Relaxed structures from a DFT study of the etch step (*Si)GeF3 + HF(g) + H2O(g) → *SiH + GeF4(g) + H2O(g) (HF breaking the last Ge-Si back bond, with H2O as the proton's relay; once the site has reacted with 2 HF) on Si0.5Ge0.5(100)-(2×1), with one H on each dimer atom

They can include metastable forms and reference structures, such as a clean host or a free molecule. Learned potentials proposed many of the starting structures, and made any amorphous part.

A slab (F4Ge28H28OSi28), relaxed in r2SCAN+rVV10 with the first 32 atoms held:
89
Lattice="11.0667 0 0 0 11.0667 0 0 0 27.5" pbc="T T F"
H 3.598 0.842 6.015
H 9.121 0.841 6.005
H 4.704 1.916 6.021
H 10.257 1.954 6.036
H 0.807 3.582 6.037
H 6.372 3.599 6.017
H 1.93 4.685 6.029
H 7.483 4.721 6.046
H 9.133 6.326 6.044
H 3.584 6.371 6
H 4.724 7.489 6.036
H 10.237 7.505 6.044
H 0.831 9.102 6.049
H 6.342 9.119 6.042
H 1.928 10.234 6.017
H 7.467 10.225 6.018
Ge 2.767 0 6.959
Ge 8.3 0 6.959
Si 0 2.767 6.959
Ge 5.533 2.767 6.959
Ge 2.767 5.533 6.959
Si 8.3 5.533 6.959
Si 0 8.3 6.959
Si 5.533 8.3 6.959
Si 1.383 1.383 8.343
Ge 6.917 1.383 8.343
Si 4.15 4.15 8.343
Ge 9.683 4.15 8.343
Si 1.383 6.917 8.343
Si 6.917 6.917 8.343
Ge 4.15 9.683 8.343
Ge 9.683 9.683 8.343
Si 2.726 2.806 9.673
Si 0.058 5.513 9.701
Ge 5.542 5.533 9.722
Si 8.256 8.308 9.687
Si 5.553 11.047 9.71
Ge 0.006 0.024 9.767
Ge 8.331 2.748 9.767
Ge 2.727 8.289 9.763
Ge 4.115 1.372 10.976
Ge 9.644 6.881 10.977
Si 1.382 4.139 11.133
Si 6.935 4.145 11.058
Si 1.344 9.673 11.138
Si 9.73 1.419 11.18
Ge 4.173 6.937 11.203
Ge 6.909 9.672 11.17
Ge 5.527 2.769 12.358
Si 8.301 5.509 12.352
Si 2.784 11.044 12.365
Si 0.048 2.754 12.548
Ge 10.975 8.231 12.469
Ge 8.317 0.081 12.584
Ge 2.759 5.514 12.597
Si 5.535 8.316 12.64
Si 1.538 1.356 13.795
Ge 9.653 4.192 13.838
Si 6.966 6.794 13.78
Ge 6.809 1.455 13.949
Ge 4.252 4.102 13.936
Si 4.099 9.786 13.869
Si 9.849 9.823 13.865
Ge 1.325 6.957 13.97
H 8.023 7.513 14.545
Si 0.617 10.69 15.046
Si 6.09 5.076 15.117
Ge 2.28 8.882 15.143
Si 4.995 0.473 15.157
Ge 3.299 2.23 15.159
Ge 7.791 3.315 15.168
Si 10.971 5.563 15.268
Ge 8.633 9.533 15.908
H 0.725 4.679 16.143
H 10.082 6.385 16.134
F 7.033 8.948 16.219
H 0.143 0.031 16.394
H 5.354 0.094 16.545
F 8.451 0.08 16.531
H 5.732 5.511 16.497
H 2.833 2.602 16.567
H 8.203 2.975 16.605
H 2.646 8.519 16.584
F 9.542 8.795 17.219
F 2.535 0.01 17.58
H 1.856 10.539 17.995
H 11.039 9.375 18.16
O 0.747 9.637 18.683
H 0.392 10.012 19.493

A slab (F4Ge28H28OSi28), relaxed in r2SCAN+rVV10 with the first 32 atoms held:
89
Lattice="11.0667 0 0 0 11.0667 0 0 0 27.5" pbc="T T F"
H 3.598 0.842 6.015
H 9.121 0.841 6.005
H 4.704 1.916 6.021
H 10.257 1.954 6.036
H 0.807 3.582 6.037
H 6.372 3.599 6.017
H 1.93 4.685 6.029
H 7.483 4.721 6.046
H 9.133 6.326 6.044
H 3.584 6.371 6
H 4.724 7.489 6.036
H 10.237 7.505 6.044
H 0.831 9.102 6.049
H 6.342 9.119 6.042
H 1.928 10.234 6.017
H 7.467 10.225 6.018
Ge 2.767 0 6.959
Ge 8.3 0 6.959
Si 0 2.767 6.959
Ge 5.533 2.767 6.959
Ge 2.767 5.533 6.959
Si 8.3 5.533 6.959
Si 0 8.3 6.959
Si 5.533 8.3 6.959
Si 1.383 1.383 8.343
Ge 6.917 1.383 8.343
Si 4.15 4.15 8.343
Ge 9.683 4.15 8.343
Si 1.383 6.917 8.343
Si 6.917 6.917 8.343
Ge 4.15 9.683 8.343
Ge 9.683 9.683 8.343
Si 2.727 2.81 9.672
Si 0.056 5.521 9.705
Ge 5.539 5.533 9.718
Si 8.26 8.309 9.691
Si 5.559 11.046 9.713
Ge 0.003 0.02 9.765
Ge 8.334 2.735 9.768
Ge 2.723 8.29 9.757
Ge 4.118 1.376 10.971
Si 6.937 4.141 11.045
Ge 9.654 6.896 10.992
Si 1.381 4.146 11.132
Si 1.341 9.671 11.133
Si 9.721 1.396 11.19
Ge 4.169 6.942 11.192
Ge 6.92 9.673 11.178
Si 8.301 5.503 12.337
Si 2.778 11.048 12.345
Ge 5.529 2.777 12.355
Si 0.042 2.748 12.525
Ge 10.98 8.256 12.498
Ge 8.332 0.051 12.634
Ge 2.753 5.533 12.599
Si 5.527 8.322 12.623
Si 6.948 6.783 13.747
Si 1.517 1.35 13.766
Ge 9.656 4.183 13.814
Si 4.097 9.798 13.84
Ge 6.808 1.462 13.948
Ge 4.251 4.119 13.926
Ge 1.333 6.977 13.997
Si 9.864 9.802 13.964
H 8.034 7.488 14.486
Si 4.977 0.49 15.127
Ge 3.28 2.238 15.11
Si 6.093 5.081 15.115
Si 0.635 10.717 15.094
Ge 7.797 3.324 15.161
Ge 2.302 8.917 15.151
Si 10.988 5.531 15.25
F 6.791 9.447 15.425
Ge 8.482 9.253 15.863
H 0.748 4.63 16.107
H 10.067 6.279 16.145
H 0.276 0.122 16.455
H 5.255 0.152 16.547
H 2.797 2.584 16.527
H 5.739 5.524 16.494
H 8.216 2.981 16.598
H 2.726 8.599 16.589
F 8.236 7.889 16.936
F 10.883 8.619 16.989
F 8.595 10.542 17.013
H 10.632 8.062 17.759
H 9.135 7.244 18.463
H 10.316 6.314 18.795
O 10.028 7.231 18.842

A slab (F4Ge28H28OSi28), relaxed in r2SCAN+rVV10 with the first 32 atoms held:
89
Lattice="11.0667 0 0 0 11.0667 0 0 0 27.5" pbc="T T F"
H 3.598 0.842 6.015
H 9.121 0.841 6.005
H 4.704 1.916 6.021
H 10.257 1.954 6.036
H 0.807 3.582 6.037
H 6.372 3.599 6.017
H 1.93 4.685 6.029
H 7.483 4.721 6.046
H 9.133 6.326 6.044
H 3.584 6.371 6
H 4.724 7.489 6.036
H 10.237 7.505 6.044
H 0.831 9.102 6.049
H 6.342 9.119 6.042
H 1.928 10.234 6.017
H 7.467 10.225 6.018
Ge 2.767 0 6.959
Ge 8.3 0 6.959
Si 0 2.767 6.959
Ge 5.533 2.767 6.959
Ge 2.767 5.533 6.959
Si 8.3 5.533 6.959
Si 0 8.3 6.959
Si 5.533 8.3 6.959
Si 1.383 1.383 8.343
Ge 6.917 1.383 8.343
Si 4.15 4.15 8.343
Ge 9.683 4.15 8.343
Si 1.383 6.917 8.343
Si 6.917 6.917 8.343
Ge 4.15 9.683 8.343
Ge 9.683 9.683 8.343
Si 2.727 2.81 9.672
Si 0.056 5.521 9.705
Ge 5.54 5.533 9.718
Si 8.26 8.309 9.691
Si 5.56 11.046 9.713
Ge 0.003 0.02 9.765
Ge 8.334 2.735 9.768
Ge 2.723 8.29 9.757
Ge 4.118 1.376 10.97
Si 6.938 4.141 11.045
Ge 9.654 6.896 10.992
Si 1.381 4.146 11.132
Si 1.342 9.671 11.133
Si 9.721 1.396 11.19
Ge 4.169 6.942 11.193
Ge 6.92 9.673 11.178
Si 8.301 5.504 12.337
Si 2.778 11.049 12.345
Ge 5.529 2.777 12.354
Si 0.042 2.749 12.525
Ge 10.981 8.256 12.498
Ge 8.332 0.051 12.634
Ge 2.752 5.534 12.599
Si 5.527 8.322 12.623
Si 6.947 6.783 13.747
Si 1.517 1.35 13.766
Ge 9.656 4.184 13.815
Si 4.097 9.798 13.839
Ge 6.808 1.462 13.946
Ge 4.251 4.12 13.925
Ge 1.332 6.977 13.999
Si 9.865 9.802 13.963
H 8.033 7.49 14.485
Si 4.976 0.49 15.127
Ge 3.279 2.238 15.109
Si 6.092 5.08 15.115
Si 0.636 10.717 15.095
Ge 7.797 3.323 15.16
Ge 2.303 8.917 15.15
Si 10.992 5.526 15.253
F 6.79 9.445 15.432
Ge 8.482 9.25 15.862
H 0.76 4.619 16.096
H 10.078 6.268 16.16
H 0.276 0.122 16.456
H 5.255 0.154 16.546
H 2.798 2.584 16.527
H 5.739 5.524 16.494
H 8.216 2.978 16.597
H 2.73 8.599 16.588
F 8.238 7.882 16.933
F 10.892 8.612 16.984
F 8.601 10.532 17.018
H 10.635 8.079 17.767
H 9.12 7.304 18.472
H 10.276 6.368 18.873
O 10.005 7.291 18.869
